Relaxed point defects in GeO2 (P3121)

Each is one defect in a periodic cell, named by the atoms that it adds and removes. Nearby atoms may have rearranged, and its site needn't be the most stable one. Unless it was free, the lattice is the bulk crystal's, which may come from another functional.

Fe in place of one Ge atom (FeGe23O48, charge -2, atomic moments summing to 4.1 μB), loosely relaxed in r2SCAN:
72
Lattice="-4.988 -8.6395 0 -9.9761 0 0 0 0 -11.3509" pbc="T T T"
Ge -3.649 -6.21 -11.329
Ge -11.067 -1.98 -11.319
O -4.274 -4.593 -10.935
O -1.721 -0.398 -10.858
O -6.752 -0.284 -10.933
O -9.219 -4.683 -10.826
O -8.758 -7.309 -9.95
O -6.294 -2.91 -9.964
O -13.908 -7.194 -9.934
O -11.318 -3.065 -9.943
Ge -7.713 -8.637 -9.46
Ge -5.266 -4.259 -9.509
Fe -12.839 -8.637 -9.447
Ge -10.251 -4.374 -9.413
O -11.274 -5.724 -8.955
O -6.329 -5.57 -8.975
O -8.923 -1.446 -8.982
O -3.768 -1.327 -8.968
O -6.701 -8.242 -8.067
O -4.234 -3.953 -8.094
O -11.725 -8.344 -7.977
O -9.264 -4.044 -7.983
Ge -6.07 -6.66 -7.605
Ge -8.632 -2.431 -7.59
Ge -3.603 -2.395 -7.569
Ge -11.086 -6.799 -7.547
O -9.383 -6.961 -7.074
O -4.406 -6.92 -7.09
O -6.948 -2.674 -7.085
O -1.931 -2.638 -7.063
O -11.874 -6.006 -6.151
O -6.891 -6.004 -6.172
O -4.444 -1.697 -6.177
O -9.392 -1.753 -6.124
Ge -13.555 -6.236 -5.685
Ge -8.569 -6.243 -5.686
Ge -11.073 -1.954 -5.658
Ge -6.135 -1.921 -5.715
O -9.201 -4.684 -5.156
O -4.223 -4.664 -5.204
O -6.734 -0.352 -5.179
O -1.732 -0.378 -5.184
O -13.789 -7.302 -4.285
O -8.767 -7.304 -4.276
O -11.288 -3.013 -4.255
O -6.3 -2.971 -4.292
Ge -12.749 -8.637 -3.783
Ge -10.236 -4.344 -3.763
Ge -5.253 -4.301 -3.807
Ge -2.751 -0.007 -3.784
O -11.282 -5.675 -3.28
O -6.305 -5.634 -3.32
O -3.778 -1.351 -3.298
O -8.798 -1.338 -3.289
O -11.729 -8.284 -2.383
O -6.724 -8.27 -2.384
O -9.215 -3.974 -2.363
O -4.228 -3.961 -2.407
Ge -6.087 -6.693 -1.914
Ge -8.571 -2.4 -1.886
Ge -3.594 -2.402 -1.878
Ge -11.125 -6.715 -1.848
O -9.435 -6.942 -1.388
O -4.404 -6.892 -1.447
O -6.891 -2.625 -1.414
O -1.916 -2.645 -1.392
O -11.941 -5.956 -0.484
O -6.918 -6.008 -0.506
O -9.406 -1.718 -0.485
O -4.407 -1.669 -0.497
Ge -8.591 -6.243 0.001
Ge -6.109 -1.826 -0.018

Fe in place of one Ge atom (FeGe23O48, atomic moments summing to 3.8 μB), relaxed in r2SCAN:
72
Lattice="-4.988 -8.6395 0 -9.9761 0 0 0 0 -11.3509" pbc="T T T"
Ge -11.094 -1.946 -11.34
O -9.217 -4.684 -10.859
O -4.221 -4.607 -10.897
O -6.898 -0.394 -10.94
O -1.734 -0.37 -10.85
O -8.793 -7.312 -9.958
O -13.622 -7.158 -9.93
O -11.241 -2.981 -9.915
O -6.291 -2.981 -9.944
Ge -7.749 -8.638 -9.461
Ge -5.23 -4.3 -9.475
Fe -7.818 -0.002 -9.459
Ge -10.22 -4.339 -9.446
O -11.28 -5.659 -8.976
O -6.251 -5.657 -9.005
O -8.63 -1.486 -8.987
O -3.798 -1.33 -8.964
O -6.729 -8.265 -8.067
O -4.228 -3.955 -8.06
O -11.887 -8.248 -7.978
O -9.212 -4.033 -8.023
Ge -11.159 -6.7 -7.554
Ge -6.108 -6.691 -7.579
Ge -3.601 -2.388 -7.562
Ge -8.548 -2.479 -7.527
O -9.484 -6.988 -7.073
O -4.448 -6.925 -7.057
O -1.923 -2.615 -7.086
O -6.882 -2.699 -7.019
O -11.941 -5.95 -6.156
O -6.967 -6.006 -6.2
O -9.398 -1.713 -6.18
O -4.411 -1.693 -6.153
Ge -8.633 -6.272 -5.701
Ge -3.629 -6.231 -5.657
Ge -11.076 -1.926 -5.684
Ge -6.08 -1.931 -5.647
O -9.238 -4.692 -5.211
O -4.269 -4.667 -5.167
O -6.728 -0.361 -5.185
O -1.722 -0.357 -5.188
O -13.778 -7.306 -4.265
O -8.778 -7.314 -4.281
O -11.282 -2.982 -4.282
O -6.287 -2.956 -4.223
Ge -7.727 -8.637 -3.786
Ge -10.253 -4.329 -3.813
Ge -5.264 -4.307 -3.754
Ge -7.745 0.001 -3.784
O -11.273 -5.683 -3.345
O -6.29 -5.656 -3.284
O -8.786 -1.334 -3.303
O -3.785 -1.325 -3.292
O -11.717 -8.278 -2.384
O -6.714 -8.279 -2.382
O -9.258 -3.971 -2.399
O -4.25 -3.943 -2.356
Ge -11.067 -6.709 -1.922
Ge -6.087 -6.712 -1.882
Ge -8.614 -2.409 -1.91
Ge -3.641 -2.363 -1.869
O -9.398 -6.948 -1.418
O -4.411 -6.929 -1.385
O -6.95 -2.693 -1.411
O -1.977 -2.632 -1.367
O -6.913 -6.026 -0.481
O -11.87 -5.945 -0.547
O -9.433 -1.716 -0.509
O -4.495 -1.644 -0.5
Ge -8.591 -6.252 -0.007
Ge -3.56 -6.164 -0.038
Ge -6.168 -1.939 -0.016

Fe in place of one Ge atom (FeGe23O48, charge +2, atomic moments summing to 1.9 μB), relaxed in r2SCAN:
72
Lattice="-4.988 -8.6395 0 -9.9761 0 0 0 0 -11.3509" pbc="T T T"
O -9.244 -4.679 -10.91
O -1.76 -0.319 -10.867
O -4.19 -4.724 -10.777
O -6.745 -0.435 -10.762
O -13.646 -7.384 -9.967
O -8.826 -7.305 -9.943
O -6.311 -3.054 -9.938
O -11.249 -2.902 -9.937
Ge -10.241 -4.271 -9.525
Fe -7.697 -0.004 -9.461
Ge -2.789 0 -9.46
Ge -5.255 -4.368 -9.394
O -6.261 -5.739 -8.982
O -11.302 -5.58 -8.977
O -3.83 -1.34 -8.98
O -8.663 -1.258 -8.949
O -11.73 -8.204 -8.164
O -6.754 -8.32 -8.05
O -9.175 -3.917 -8.144
O -4.26 -3.961 -8.008
Ge -11.065 -6.566 -7.553
Ge -3.607 -2.384 -7.568
Ge -6.121 -6.761 -7.539
Ge -8.57 -2.435 -7.463
O -4.43 -6.958 -7.078
O -9.422 -6.928 -7.096
O -6.882 -2.565 -7.074
O -1.93 -2.633 -7.091
O -6.938 -6.013 -6.167
O -4.402 -1.673 -6.157
O -9.455 -1.624 -6.203
O -11.941 -6.04 -6.146
Ge -8.603 -6.251 -5.657
Ge -3.652 -6.256 -5.653
Ge -1.158 -1.904 -5.682
Ge -6.055 -1.919 -5.624
O -9.269 -4.673 -5.24
O -4.246 -4.678 -5.163
O -6.744 -0.354 -5.202
O -1.772 -0.332 -5.198
O -8.821 -7.303 -4.263
O -11.282 -2.957 -4.275
O -6.302 -2.999 -4.257
O -13.783 -7.304 -4.246
Ge -7.769 -8.637 -3.785
Ge -10.25 -4.302 -3.807
Ge -5.262 -4.335 -3.76
Ge -7.747 0 -3.784
O -6.291 -5.68 -3.289
O -11.288 -5.639 -3.313
O -8.789 -1.338 -3.32
O -3.826 -1.336 -3.312
O -11.731 -8.283 -2.366
O -6.762 -8.304 -2.371
O -9.234 -3.962 -2.403
O -4.283 -3.96 -2.328
Ge -11.041 -6.719 -1.946
Ge -6.144 -6.734 -1.884
Ge -8.636 -2.386 -1.913
Ge -3.612 -2.383 -1.913
O -9.388 -6.965 -1.415
O -4.464 -7.017 -1.363
O -6.95 -2.608 -1.419
O -1.95 -2.628 -1.399
O -11.868 -6.076 -0.493
O -6.917 -6.011 -0.473
O -9.416 -1.685 -0.488
O -4.436 -1.696 -0.481
Ge -13.556 -6.206 -0.102
Ge -8.595 -6.258 -0.001
Ge -6.073 -2.072 -0.016
Ge -1.131 -1.879 -0.028

Fe in place of one Ge atom (FeGe23O48, charge -4, atomic moments summing to 3.8 μB), relaxed in r2SCAN:
72
Lattice="-4.988 -8.6395 0 -9.9761 0 0 0 0 -11.3509" pbc="T T T"
Ge -8.604 -6.238 -11.346
Ge -3.701 -6.195 -11.306
Ge -11.05 -2.003 -11.298
O -4.309 -4.544 -10.978
O -6.678 -0.178 -10.985
O -1.713 -0.411 -10.867
O -9.242 -4.685 -10.805
O -6.298 -2.858 -9.971
O -8.749 -7.309 -9.944
O -14.056 -7.112 -9.903
O -11.355 -3.103 -9.937
Fe -12.847 -8.566 -9.46
Ge -5.287 -4.228 -9.533
Ge -2.709 0 -9.463
Ge -10.268 -4.392 -9.373
O -6.376 -5.515 -8.97
O -8.985 -1.467 -9.033
O -3.749 -1.335 -8.97
O -11.27 -5.768 -8.928
O -6.685 -8.228 -8.072
O -4.236 -3.957 -8.115
O -9.275 -4.048 -7.953
O -11.647 -8.453 -7.912
Ge -6.047 -6.637 -7.633
Ge -8.643 -2.398 -7.635
Ge -3.589 -2.406 -7.569
Ge -11.067 -6.884 -7.536
O -9.343 -6.955 -7.077
O -4.386 -6.912 -7.102
O -6.96 -2.705 -7.102
O -1.912 -2.657 -7.063
O -6.857 -6.004 -6.17
O -4.429 -1.705 -6.172
O -11.838 -6.033 -6.142
O -9.363 -1.752 -6.11
Ge -6.143 -1.907 -5.757
Ge -13.531 -6.239 -5.692
Ge -8.543 -6.235 -5.685
Ge -11.048 -1.965 -5.653
O -4.199 -4.659 -5.214
O -1.726 -0.386 -5.187
O -6.715 -0.345 -5.16
O -9.192 -4.686 -5.137
O -13.808 -7.308 -4.293
O -8.767 -7.306 -4.279
O -6.304 -2.964 -4.322
O -11.292 -3.027 -4.245
Ge -5.255 -4.295 -3.828
Ge -7.78 -0.011 -3.787
Ge -2.754 -0.019 -3.789
Ge -10.24 -4.364 -3.742
O -11.299 -5.691 -3.253
O -6.319 -5.63 -3.34
O -8.817 -1.361 -3.293
O -3.782 -1.367 -3.296
O -11.753 -8.299 -2.38
O -6.727 -8.276 -2.384
O -4.223 -3.973 -2.421
O -9.199 -3.999 -2.347
Ge -6.094 -6.686 -1.925
Ge -8.549 -2.416 -1.88
Ge -3.584 -2.418 -1.869
Ge -11.165 -6.735 -1.807
O -4.406 -6.871 -1.466
O -9.456 -6.945 -1.381
O -1.898 -2.663 -1.387
O -6.859 -2.609 -1.413
O -6.932 -5.991 -0.515
O -11.981 -5.935 -0.463
O -9.393 -1.733 -0.484
O -4.379 -1.664 -0.491
Ge -6.101 -1.747 -0.015

Fe in place of one Ge atom (FeGe23O48, charge -1, atomic moments summing to 4.8 μB), relaxed in r2SCAN:
72
Lattice="-4.988 -8.6395 0 -9.9761 0 0 0 0 -11.3509" pbc="T T T"
Ge -3.65 -6.214 -11.332
Ge -11.068 -1.98 -11.32
O -4.273 -4.603 -10.929
O -1.721 -0.401 -10.856
O -6.737 -0.298 -10.935
O -9.224 -4.69 -10.829
O -8.752 -7.313 -9.953
O -6.285 -2.918 -9.963
O -13.898 -7.207 -9.942
O -11.306 -3.06 -9.943
Fe -12.824 -8.638 -9.459
Ge -7.709 -8.637 -9.46
Ge -5.258 -4.262 -9.504
Ge -10.246 -4.372 -9.415
O -11.271 -5.718 -8.957
O -6.316 -5.574 -8.973
O -8.905 -1.433 -8.977
O -3.76 -1.324 -8.965
O -6.707 -8.235 -8.066
O -4.234 -3.945 -8.09
O -11.728 -8.337 -7.982
O -9.261 -4.034 -7.989
Ge -6.078 -6.658 -7.6
Ge -8.633 -2.425 -7.586
Ge -3.606 -2.389 -7.568
Ge -11.094 -6.791 -7.549
O -9.397 -6.956 -7.069
O -4.419 -6.916 -7.084
O -6.955 -2.678 -7.074
O -1.939 -2.632 -7.057
O -11.887 -6.008 -6.155
O -6.905 -6.005 -6.175
O -4.451 -1.701 -6.178
O -9.401 -1.753 -6.125
Ge -13.562 -6.242 -5.683
Ge -8.579 -6.245 -5.686
Ge -11.077 -1.955 -5.656
Ge -6.135 -1.929 -5.712
O -9.206 -4.688 -5.157
O -4.227 -4.673 -5.198
O -6.735 -0.363 -5.178
O -1.733 -0.381 -5.181
O -13.781 -7.308 -4.286
O -8.76 -7.303 -4.277
O -11.284 -3.014 -4.255
O -6.287 -2.972 -4.286
Ge -10.233 -4.34 -3.765
Ge -5.245 -4.301 -3.802
Ge -7.755 0 -3.785
Ge -2.746 -0.001 -3.786
O -11.274 -5.67 -3.282
O -6.294 -5.629 -3.314
O -8.789 -1.334 -3.285
O -3.767 -1.343 -3.296
O -11.729 -8.276 -2.388
O -6.726 -8.259 -2.387
O -9.217 -3.965 -2.368
O -4.221 -3.952 -2.409
Ge -11.126 -6.711 -1.855
Ge -6.093 -6.687 -1.911
Ge -8.574 -2.398 -1.885
Ge -3.59 -2.396 -1.882
O -9.442 -6.939 -1.388
O -4.416 -6.888 -1.442
O -6.899 -2.631 -1.412
O -1.918 -2.64 -1.391
O -11.948 -5.962 -0.494
O -6.931 -6.009 -0.511
O -9.41 -1.721 -0.487
O -4.41 -1.681 -0.502
Ge -8.598 -6.248 0
Ge -6.106 -1.845 -0.02

Fe in place of one Ge atom (FeGe23O48, charge +1, atomic moments summing to 2.9 μB), loosely relaxed in r2SCAN:
72
Lattice="-4.988 -8.6395 0 -9.9761 0 0 0 0 -11.3509" pbc="T T T"
Ge -6.108 -1.958 -11.331
Ge -1.13 -1.92 -11.347
O -9.231 -4.681 -10.882
O -1.75 -0.349 -10.855
O -4.217 -4.636 -10.845
O -6.79 -0.345 -10.826
O -13.632 -7.286 -10.031
O -8.811 -7.308 -9.956
O -11.248 -2.951 -9.915
O -6.302 -2.984 -9.918
Ge -7.767 -8.638 -9.461
Ge -10.238 -4.321 -9.483
Fe -7.772 -0.003 -9.459
Ge -5.248 -4.318 -9.437
O -11.294 -5.653 -9.002
O -6.257 -5.689 -9.005
O -3.817 -1.334 -8.968
O -8.645 -1.355 -8.88
O -11.772 -8.299 -8.096
O -6.745 -8.286 -8.063
O -9.204 -4.006 -8.076
O -4.243 -3.958 -8.037
Ge -11.1 -6.682 -7.591
Ge -6.12 -6.718 -7.57
Ge -3.606 -2.387 -7.561
Ge -8.568 -2.492 -7.469
O -9.444 -6.978 -7.097
O -4.441 -6.941 -7.087
O -1.93 -2.627 -7.08
O -6.89 -2.682 -7.02
O -11.934 -6.049 -6.185
O -6.957 -6.006 -6.192
O -9.427 -1.704 -6.159
O -4.413 -1.689 -6.152
Ge -8.623 -6.263 -5.689
Ge -3.634 -6.255 -5.672
Ge -1.135 -1.921 -5.67
Ge -6.071 -1.942 -5.628
O -9.252 -4.68 -5.232
O -4.239 -4.681 -5.168
O -6.743 -0.373 -5.197
O -1.757 -0.347 -5.193
O -13.78 -7.312 -4.271
O -8.805 -7.306 -4.278
O -11.286 -2.971 -4.263
O -6.28 -2.982 -4.222
Ge -7.757 -8.635 -3.786
Ge -10.236 -4.307 -3.808
Ge -5.246 -4.329 -3.758
Ge -7.746 0 -3.784
O -11.266 -5.657 -3.346
O -6.291 -5.667 -3.302
O -8.79 -1.329 -3.295
O -3.81 -1.331 -3.297
O -11.73 -8.268 -2.374
O -6.748 -8.287 -2.376
O -9.229 -3.957 -2.398
O -4.263 -3.951 -2.335
Ge -11.058 -6.698 -1.941
Ge -6.12 -6.718 -1.895
Ge -8.621 -2.386 -1.893
Ge -3.631 -2.369 -1.883
O -9.399 -6.95 -1.42
O -4.437 -6.942 -1.403
O -6.945 -2.597 -1.383
O -1.968 -2.632 -1.374
O -11.877 -5.965 -0.546
O -6.918 -6.013 -0.486
O -9.426 -1.701 -0.477
O -4.457 -1.648 -0.481
Ge -3.578 -6.152 -0.094
Ge -8.595 -6.253 -0.009

N in place of one O atom (Ge24NO47, charge +1, atomic moments summing to 1.4 μB), relaxed in r2SCAN:
72
Lattice="-4.988 -8.6395 0 -9.9761 0 0 0 0 -11.3509" pbc="T T T"
O -4.168 -4.649 -10.95
O -9.21 -4.682 -10.868
O -1.765 -0.384 -10.884
O -6.767 -0.324 -10.869
O -11.286 -2.995 -9.955
O -6.307 -2.969 -10.009
O -13.801 -7.255 -9.946
O -8.643 -7.218 -9.86
Ge -5.128 -4.175 -9.575
Ge -12.774 -8.619 -9.464
Ge -10.237 -4.322 -9.472
Ge -2.773 -0.056 -9.484
O -11.268 -5.664 -8.991
O -3.839 -1.361 -8.985
O -8.82 -1.318 -8.987
N -6.094 -5.691 -8.883
O -11.764 -8.269 -8.06
O -9.201 -3.962 -8.084
O -4.222 -3.95 -8.09
O -6.736 -8.429 -8.049
Ge -11.114 -6.709 -7.577
Ge -8.611 -2.378 -7.584
Ge -3.612 -2.373 -7.543
Ge -6.141 -6.934 -7.395
O -9.453 -6.976 -7.056
O -6.928 -2.599 -7.111
O -1.946 -2.633 -7.065
O -4.441 -7.021 -7.017
O -11.937 -5.981 -6.191
O -6.991 -6.028 -6.171
O -9.429 -1.69 -6.178
O -4.448 -1.691 -6.157
Ge -6.133 -1.915 -5.686
Ge -1.12 -1.924 -5.668
Ge -8.675 -6.256 -5.648
Ge -3.606 -6.242 -5.64
O -9.265 -4.668 -5.198
O -4.304 -4.687 -5.217
O -6.753 -0.343 -5.198
O -1.75 -0.338 -5.203
O -11.296 -2.967 -4.259
O -6.331 -2.98 -4.292
O -13.769 -7.287 -4.238
O -8.801 -7.301 -4.239
Ge -12.732 -8.636 -3.776
Ge -7.737 -8.628 -3.776
Ge -10.259 -4.305 -3.779
Ge -5.283 -4.301 -3.791
O -11.259 -5.674 -3.303
O -6.313 -5.636 -3.279
O -8.806 -1.319 -3.31
O -3.786 -1.326 -3.308
O -11.704 -8.292 -2.379
O -6.72 -8.266 -2.379
O -9.239 -3.958 -2.383
O -4.254 -3.944 -2.404
Ge -11.053 -6.73 -1.903
Ge -6.084 -6.701 -1.889
Ge -8.614 -2.382 -1.915
Ge -3.615 -2.382 -1.905
O -9.389 -6.995 -1.371
O -4.404 -6.942 -1.421
O -6.933 -2.603 -1.441
O -1.949 -2.647 -1.408
O -11.861 -6.034 -0.492
O -9.42 -1.698 -0.499
O -4.442 -1.679 -0.502
O -6.877 -6.032 -0.441
Ge -6.133 -1.872 -0.056
Ge -13.538 -6.255 -0.037
Ge -8.575 -6.248 0
Ge -11.091 -1.952 -0.019

N in place of one O atom (Ge24NO47, charge +3), loosely relaxed in r2SCAN:
72
Lattice="-4.988 -8.6395 0 -9.9761 0 0 0 0 -11.3509" pbc="T T T"
Ge -6.209 -1.878 -11.295
O -9.351 -4.246 -10.992
O -4.412 -4.642 -10.896
O -6.825 -0.288 -10.885
O -1.908 -0.273 -10.759
O -13.857 -7.186 -9.879
O -6.419 -2.927 -9.859
O -11.218 -2.565 -9.934
O -7.408 -6.207 -9.5
Ge -5.329 -4.231 -9.465
Ge -10.261 -4.079 -9.49
Ge -12.738 -8.489 -9.437
Ge -2.115 -1.033 -9.169
O -11.241 -5.463 -9.052
N -6.374 -5.904 -8.943
O -8.77 -1.191 -8.929
O -3.725 -1.584 -8.793
O -11.633 -8.107 -8.129
O -9.172 -3.833 -8.145
O -4.399 -4.16 -7.97
O -1.432 -0.089 -7.863
Ge -11.012 -6.542 -7.639
Ge -8.524 -2.292 -7.572
Ge -5.911 -7.118 -7.399
Ge -3.706 -2.649 -7.349
O -9.324 -6.814 -7.211
O -1.948 -2.737 -7.056
O -6.869 -2.583 -7.072
O -4.218 -7.077 -7.026
O -6.826 -6.222 -6.206
O -11.799 -5.884 -6.188
O -9.412 -1.712 -6.163
O -4.419 -1.843 -5.983
Ge -8.521 -6.374 -5.702
Ge -11.06 -2.019 -5.653
Ge -13.439 -6.233 -5.643
Ge -6.132 -1.984 -5.58
O -4.203 -4.689 -5.222
O -6.692 -0.371 -5.173
O -9.051 -4.783 -5.127
O -1.749 -0.49 -5.091
O -8.807 -7.425 -4.316
O -13.698 -7.262 -4.232
O -11.181 -3.084 -4.244
O -6.38 -3.104 -4.24
Ge -10.225 -4.489 -3.864
Ge -5.282 -4.425 -3.838
Ge -7.758 -0.036 -3.818
Ge -2.841 -0.141 -3.747
O -6.284 -5.834 -3.478
O -8.771 -1.445 -3.453
O -11.323 -5.741 -3.345
O -3.939 -1.423 -3.26
O -4.355 -4.089 -2.364
O -11.837 -8.371 -2.323
O -6.899 -8.352 -2.276
O -9.201 -4.056 -2.317
Ge -6.232 -6.739 -1.967
Ge -8.614 -2.324 -1.955
Ge -11.288 -6.765 -1.893
Ge -3.787 -2.501 -1.87
O -2.072 -2.681 -1.411
O -4.654 -7.054 -1.281
O -9.603 -6.786 -1.34
O -7.044 -2.687 -1.29
Ge -8.797 -5.302 -0.908
O -7.109 -5.721 -0.782
O -9.53 -1.478 -0.711
O -12.11 -5.947 -0.572
O -4.526 -1.792 -0.434
Ge -1.228 -1.656 -0.293
Ge -3.768 -6.223 -0.012

N in place of one O atom (Ge24NO47, charge +2, atomic moments summing to 0.8 μB), loosely relaxed in r2SCAN:
72
Lattice="-4.988 -8.6395 0 -9.9761 0 0 0 0 -11.3509" pbc="T T T"
Ge -6.162 -1.91 -11.271
O -9.408 -4.201 -11.01
O -4.397 -4.63 -10.873
O -6.771 -0.308 -10.886
O -1.888 -0.304 -10.8
O -13.818 -7.216 -9.909
O -6.408 -2.953 -9.859
O -11.208 -2.567 -9.895
Ge -12.712 -8.506 -9.457
O -7.581 -6.181 -9.536
Ge -5.425 -4.359 -9.457
Ge -10.248 -4.09 -9.458
Ge -2.125 -0.973 -9.175
N -6.451 -5.876 -8.978
O -11.214 -5.488 -9.039
O -8.747 -1.208 -8.946
O -3.729 -1.556 -8.82
O -11.633 -8.13 -8.125
O -9.191 -3.826 -8.099
O -4.411 -4.165 -8.003
O -1.443 -0.049 -7.872
Ge -11.021 -6.565 -7.617
Ge -8.53 -2.277 -7.563
Ge -6 -6.999 -7.529
Ge -3.725 -2.659 -7.405
O -4.296 -7.034 -7.096
O -9.356 -6.858 -7.145
O -1.968 -2.738 -7.066
O -6.884 -2.587 -7.052
O -11.853 -5.906 -6.199
O -9.432 -1.691 -6.166
O -6.819 -6.321 -6.122
O -4.416 -1.852 -6.018
Ge -8.512 -6.393 -5.67
Ge -13.516 -6.245 -5.708
Ge -11.083 -2.013 -5.668
Ge -6.116 -1.982 -5.581
O -4.213 -4.685 -5.228
O -6.674 -0.367 -5.177
O -9.037 -4.791 -5.107
O -1.772 -0.501 -5.082
O -8.837 -7.433 -4.275
O -13.712 -7.269 -4.274
O -11.16 -3.074 -4.247
O -6.357 -3.086 -4.224
Ge -10.198 -4.468 -3.843
Ge -5.272 -4.423 -3.836
Ge -7.745 -0.011 -3.832
Ge -2.845 -0.14 -3.734
O -6.272 -5.829 -3.479
O -8.733 -1.436 -3.447
O -11.297 -5.718 -3.321
O -3.908 -1.452 -3.25
O -4.335 -4.101 -2.363
O -11.823 -8.339 -2.338
O -6.904 -8.331 -2.275
O -9.172 -4.047 -2.3
Ge -6.223 -6.728 -1.965
Ge -8.575 -2.317 -1.952
Ge -11.268 -6.743 -1.874
Ge -3.75 -2.524 -1.856
O -2.036 -2.719 -1.399
O -4.639 -7.039 -1.293
O -9.589 -6.773 -1.296
O -7.001 -2.671 -1.296
Ge -8.771 -5.298 -0.851
O -7.073 -5.659 -0.81
O -9.508 -1.48 -0.714
O -12.11 -5.933 -0.568
O -4.487 -1.79 -0.436
Ge -1.188 -1.724 -0.252
Ge -3.774 -6.205 -0.004
